Relaxed structures: monolayer SnSe2 on Sc(0001)

The learned potential PET-MAD placed the sheet on the contact. DFT then relaxed the sheet and the contact's outer planes.

The sheet on a slab of the contact (Sc16Se6Sn3), relaxed in r2SCAN+rVV10:
25
Lattice="0 6.6098 0 -5.7243 -3.3049 0 0 0 28.3648" pbc="T T F"
Sc -4.77 -1.653 7.03
Sc -1.908 0 7.03
Sc -4.77 1.652 7.03
Sc -1.908 3.305 7.03
Sc -2.862 -1.653 9.561
Sc 0 0 9.561
Sc -2.862 1.653 9.561
Sc 0 3.305 9.561
Sc -4.77 -1.653 12.151
Sc -1.908 0 12.151
Sc -4.77 1.652 12.151
Sc -1.908 3.305 12.151
Sc -2.555 1.602 14.542
Sc -3.126 -1.752 14.785
Sc -0.007 3.551 15.045
Sc -5.711 3.176 15.141
Se -3.949 1.869 16.534
Se -5.368 -1.533 16.722
Se -1.573 5.119 16.685
Sn -5.494 0.672 19.723
Sn -1.701 0.743 19.698
Sn -3.539 4.005 19.711
Se -5.495 2.922 21.212
Se -3.566 -0.406 21.276
Se -1.668 2.906 21.318

The sheet on a slab of the contact (Sc20Se6Sn3), relaxed in r2SCAN+rVV10:
29
Lattice="0 6.6098 0 -5.7243 -3.3049 0 0 0 30.9234" pbc="T T F"
Sc -2.862 -1.653 7.041
Sc 0 0 7.041
Sc -2.862 1.653 7.041
Sc 0 3.305 7.041
Sc -4.77 -1.653 9.582
Sc -1.908 0 9.582
Sc -4.77 1.652 9.582
Sc -1.908 3.305 9.582
Sc -2.862 -1.653 12.199
Sc 0 0 12.199
Sc -2.862 1.653 12.199
Sc 0 3.305 12.199
Sc -4.77 -1.653 14.77
Sc -1.908 0 14.77
Sc -4.77 1.652 14.77
Sc -1.908 3.305 14.77
Sc -2.547 4.903 17.204
Sc -3.152 1.548 17.377
Sc -0.023 0.26 17.638
Sc -0.004 3.175 17.733
Se -3.995 -1.422 19.162
Se -5.484 1.778 19.325
Se -1.618 1.856 19.279
Sn -5.611 -2.623 22.291
Sn -3.666 0.722 22.276
Sn -1.829 4.051 22.267
Se -5.618 -0.372 23.777
Se -1.796 -0.389 23.872
Se -3.691 2.911 23.858
